Relaxed structures from a DFT study of these cases:
- Al in place of one Si atom in the top plane of the Co/Si-terminated CoSi(100) surface
- Al in place of one Si atom 0.6 Å below the Co/Si-terminated CoSi(100) surface
- Al in place of one Si atom 3.0 Å below the Co/Si-terminated CoSi(100) surface
- Al in place of one Si atom 4.4 Å below the Co/Si-terminated CoSi(100) surface

They can include metastable forms, forms that only their symmetry keeps from distorting, and reference structures, such as a clean host or a free molecule. Many lattices were held, and may come from another functional. Learned potentials proposed many of the starting structures, and made any amorphous part.

A slab (1 Al, 40 Co and 39 Si atoms), relaxed in rev-vdW-DF2 with the first 24 atoms held:
80
Lattice="8.833 0 0 0 8.833 0 0 0 23.3" pbc="T T F"
Co 3.776 1.568 5.5
Co 8.193 1.568 5.5
Co 3.776 5.985 5.5
Co 8.193 5.985 5.5
Si 2.903 3.722 5.555
Si 7.319 3.722 5.555
Si 2.903 8.139 5.555
Si 7.319 8.139 5.555
Si 1.514 1.514 6.374
Si 5.93 1.514 6.374
Co 0.64 3.776 6.428
Co 5.056 3.776 6.428
Si 1.514 5.93 6.374
Si 5.93 5.93 6.374
Co 0.64 8.193 6.428
Co 5.056 8.193 6.428
Co 2.848 2.848 7.708
Co 7.265 2.848 7.708
Co 2.848 7.265 7.708
Co 7.265 7.265 7.708
Si 3.722 0.695 7.763
Si 8.139 0.695 7.763
Si 3.722 5.111 7.763
Si 8.139 5.111 7.763
Co 1.577 0.631 8.633
Co 5.993 0.632 8.631
Si 0.689 2.892 8.568
Si 5.104 2.893 8.566
Co 1.576 5.045 8.633
Co 5.993 5.047 8.631
Si 0.688 7.308 8.565
Si 5.104 7.309 8.565
Co 3.777 1.555 9.921
Co 8.196 1.555 9.921
Co 3.777 5.97 9.919
Co 8.194 5.969 9.92
Si 2.9 3.707 9.979
Si 7.323 3.708 9.974
Si 2.903 8.125 9.973
Si 7.32 8.126 9.973
Si 1.513 1.501 10.793
Si 5.931 1.503 10.784
Co 0.643 3.754 10.842
Co 5.058 3.762 10.829
Si 1.512 5.916 10.785
Si 5.928 5.92 10.783
Co 0.64 8.173 10.826
Co 5.058 8.177 10.828
Co 2.836 2.836 12.134
Co 7.256 2.836 12.123
Co 2.838 7.253 12.12
Co 7.25 7.252 12.119
Si 3.722 0.673 12.192
Si 8.152 0.677 12.198
Si 3.722 5.09 12.194
Si 8.141 5.085 12.191
Co 1.575 0.638 13.01
Co 6.002 0.641 13.003
Si 0.704 2.886 13.041
Si 5.117 2.905 12.993
Co 1.575 5.07 13.01
Co 5.988 5.069 13.01
Si 0.688 7.312 12.992
Si 5.101 7.316 12.998
Co 3.779 1.582 14.289
Co 8.124 1.569 14.315
Co 3.714 5.992 14.312
Co 8.119 5.987 14.298
Si 7.309 3.736 14.534
Si 2.877 8.187 14.544
Si 7.3 8.159 14.539
Si 2.881 3.724 14.555
Co 5.096 3.803 15.111
Co 0.651 3.869 15.116
Co 0.649 8.147 15.106
Co 5.083 8.215 15.107
Si 5.905 1.595 15.156
Si 1.471 6.018 15.154
Si 5.878 6.017 15.16
Al 1.495 1.597 15.313

A slab (1 Al, 40 Co and 39 Si atoms), relaxed in rev-vdW-DF2 with the first 24 atoms held:
80
Lattice="8.833 0 0 0 8.833 0 0 0 23.3" pbc="T T F"
Co 3.776 1.568 5.5
Co 8.193 1.568 5.5
Co 3.776 5.985 5.5
Co 8.193 5.985 5.5
Si 2.903 3.722 5.555
Si 7.319 3.722 5.555
Si 2.903 8.139 5.555
Si 7.319 8.139 5.555
Si 1.514 1.514 6.374
Si 5.93 1.514 6.374
Co 0.64 3.776 6.428
Co 5.056 3.776 6.428
Si 1.514 5.93 6.374
Si 5.93 5.93 6.374
Co 0.64 8.193 6.428
Co 5.056 8.193 6.428
Co 2.848 2.848 7.708
Co 7.265 2.848 7.708
Co 2.848 7.265 7.708
Co 7.265 7.265 7.708
Si 3.722 0.695 7.763
Si 8.139 0.695 7.763
Si 3.722 5.111 7.763
Si 8.139 5.111 7.763
Co 1.577 0.631 8.631
Co 5.993 0.632 8.633
Si 0.688 2.894 8.567
Si 5.105 2.894 8.566
Co 1.577 5.047 8.632
Co 5.993 5.046 8.634
Si 0.688 7.309 8.565
Si 5.104 7.308 8.566
Co 3.782 1.554 9.917
Co 8.193 1.557 9.921
Co 3.779 5.968 9.923
Co 8.195 5.971 9.918
Si 2.907 3.71 9.973
Si 7.319 3.709 9.979
Si 2.905 8.125 9.971
Si 7.32 8.127 9.971
Si 1.512 1.503 10.784
Si 5.928 1.507 10.791
Co 0.643 3.76 10.836
Co 5.057 3.76 10.839
Si 1.515 5.921 10.785
Si 5.927 5.919 10.789
Co 0.644 8.178 10.829
Co 5.059 8.177 10.827
Co 2.841 2.828 12.11
Co 7.254 2.84 12.133
Co 2.838 7.257 12.121
Co 7.258 7.259 12.118
Si 3.729 0.672 12.189
Si 8.147 0.679 12.187
Si 3.715 5.082 12.213
Si 8.141 5.097 12.183
Co 1.582 0.648 13.015
Co 5.999 0.647 13.013
Si 0.719 2.909 13.023
Si 5.092 2.907 13.035
Co 1.559 5.082 13.008
Co 5.992 5.069 13.015
Si 0.695 7.32 13.001
Si 5.116 7.322 12.994
Co 3.758 1.515 14.314
Co 8.153 1.553 14.303
Co 3.75 6.027 14.305
Co 8.151 5.993 14.302
Si 7.335 3.729 14.468
Si 7.318 8.153 14.532
Al 2.921 3.745 14.611
Si 2.898 8.155 14.554
Co 0.619 3.791 15.142
Co 0.686 8.205 15.117
Co 5.113 8.208 15.118
Si 1.482 1.593 15.171
Si 5.908 1.574 15.177
Co 5.212 3.795 15.17
Si 1.48 5.992 15.165
Si 5.903 6.026 15.166

A slab (1 Al, 40 Co and 39 Si atoms), relaxed in rev-vdW-DF2 with the first 24 atoms held:
80
Lattice="8.833 0 0 0 8.833 0 0 0 23.3" pbc="T T F"
Co 3.776 1.568 5.5
Co 8.193 1.568 5.5
Co 3.776 5.985 5.5
Co 8.193 5.985 5.5
Si 2.903 3.722 5.555
Si 7.319 3.722 5.555
Si 2.903 8.139 5.555
Si 7.319 8.139 5.555
Si 1.514 1.514 6.374
Si 5.93 1.514 6.374
Co 0.64 3.776 6.428
Co 5.056 3.776 6.428
Si 1.514 5.93 6.374
Si 5.93 5.93 6.374
Co 0.64 8.193 6.428
Co 5.056 8.193 6.428
Co 2.848 2.848 7.708
Co 7.265 2.848 7.708
Co 2.848 7.265 7.708
Co 7.265 7.265 7.708
Si 3.722 0.695 7.763
Si 8.139 0.695 7.763
Si 3.722 5.111 7.763
Si 8.139 5.111 7.763
Co 1.578 0.632 8.638
Co 5.997 0.631 8.631
Si 0.689 2.891 8.571
Si 5.109 2.896 8.564
Co 1.574 5.047 8.63
Co 5.994 5.045 8.631
Si 0.691 7.312 8.57
Si 5.105 7.305 8.563
Co 3.779 1.571 9.886
Co 8.198 1.555 9.927
Co 3.775 5.967 9.918
Co 8.191 5.968 9.919
Si 2.897 3.711 9.98
Si 7.311 3.701 9.979
Si 2.915 8.133 9.993
Si 7.327 8.125 9.974
Si 1.529 1.505 10.81
Si 5.912 1.489 10.799
Co 0.629 3.764 10.836
Co 5.054 3.757 10.837
Si 1.502 5.914 10.784
Si 5.928 5.912 10.787
Co 5.087 8.148 10.805
Co 0.643 8.178 10.834
Co 7.239 2.838 12.135
Co 2.808 2.891 12.145
Co 2.815 7.216 12.125
Co 7.253 7.25 12.127
Al 3.723 0.676 12.206
Si 8.145 0.682 12.197
Si 3.715 5.086 12.2
Si 8.128 5.089 12.198
Co 6.036 0.65 13.039
Si 0.672 2.904 13.015
Si 5.078 2.882 13.013
Co 1.551 5.071 13.032
Co 5.977 5.064 13.02
Si 0.678 7.319 13.009
Si 5.099 7.328 12.988
Co 1.51 0.663 13.05
Co 8.124 1.583 14.339
Co 3.71 5.998 14.312
Co 8.129 5.989 14.317
Co 3.7 1.6 14.395
Si 7.293 3.747 14.545
Si 2.883 8.182 14.498
Si 7.305 8.153 14.546
Si 2.874 3.758 14.555
Co 0.656 3.806 15.132
Co 5.08 3.812 15.122
Co 0.665 8.209 15.136
Co 5.079 8.221 15.107
Si 1.449 1.606 15.191
Si 5.874 1.608 15.18
Si 1.462 6.018 15.175
Si 5.872 6.024 15.162

A slab (1 Al, 40 Co and 39 Si atoms), relaxed in rev-vdW-DF2 with the first 24 atoms held:
80
Lattice="8.833 0 0 0 8.833 0 0 0 23.3" pbc="T T F"
Co 3.776 1.568 5.5
Co 8.193 1.568 5.5
Co 3.776 5.985 5.5
Co 8.193 5.985 5.5
Si 2.903 3.722 5.555
Si 7.319 3.722 5.555
Si 2.903 8.139 5.555
Si 7.319 8.139 5.555
Si 1.514 1.514 6.374
Si 5.93 1.514 6.374
Co 0.64 3.776 6.428
Co 5.056 3.776 6.428
Si 1.514 5.93 6.374
Si 5.93 5.93 6.374
Co 0.64 8.193 6.428
Co 5.056 8.193 6.428
Co 2.848 2.848 7.708
Co 7.265 2.848 7.708
Co 2.848 7.265 7.708
Co 7.265 7.265 7.708
Si 3.722 0.695 7.763
Si 8.139 0.695 7.763
Si 3.722 5.111 7.763
Si 8.139 5.111 7.763
Co 1.575 0.624 8.622
Co 5.993 0.614 8.587
Si 0.696 2.905 8.564
Si 5.109 2.881 8.587
Co 5.996 5.045 8.636
Co 1.574 5.057 8.633
Si 0.683 7.314 8.569
Si 5.105 7.308 8.568
Co 3.729 1.56 9.903
Co 8.243 1.57 9.908
Co 3.767 5.977 9.914
Co 8.19 5.985 9.924
Si 2.903 3.72 9.979
Si 7.319 3.705 9.995
Si 2.9 8.131 9.979
Si 7.306 8.153 9.983
Si 1.526 1.512 10.791
Al 5.941 1.518 10.796
Co 0.65 3.778 10.839
Co 5.049 3.813 10.846
Si 1.512 5.935 10.79
Si 5.935 5.937 10.79
Co 5.041 8.136 10.837
Co 0.639 8.189 10.838
Co 2.853 2.852 12.135
Co 2.842 7.262 12.134
Co 7.266 7.27 12.138
Si 3.755 0.688 12.18
Si 8.139 0.702 12.197
Co 7.301 2.885 12.174
Si 3.73 5.109 12.206
Si 8.155 5.114 12.203
Co 1.593 0.662 13.018
Si 0.712 2.911 13.012
Si 5.137 2.902 12.997
Co 1.584 5.084 13.027
Co 6.004 5.084 13.032
Si 0.697 7.334 13.009
Si 5.118 7.323 13.016
Co 6.012 0.644 13.076
Co 3.746 1.576 14.313
Co 8.163 1.579 14.332
Co 3.738 5.993 14.326
Co 8.157 6 14.328
Si 2.912 3.744 14.529
Si 7.329 3.752 14.547
Si 2.91 8.166 14.533
Si 7.328 8.165 14.563
Co 0.7 3.806 15.125
Co 5.108 3.798 15.12
Co 0.697 8.223 15.125
Co 5.103 8.211 15.142
Si 1.494 1.604 15.173
Si 5.9 1.605 15.196
Si 1.487 6.024 15.177
Si 5.9 6.015 15.185
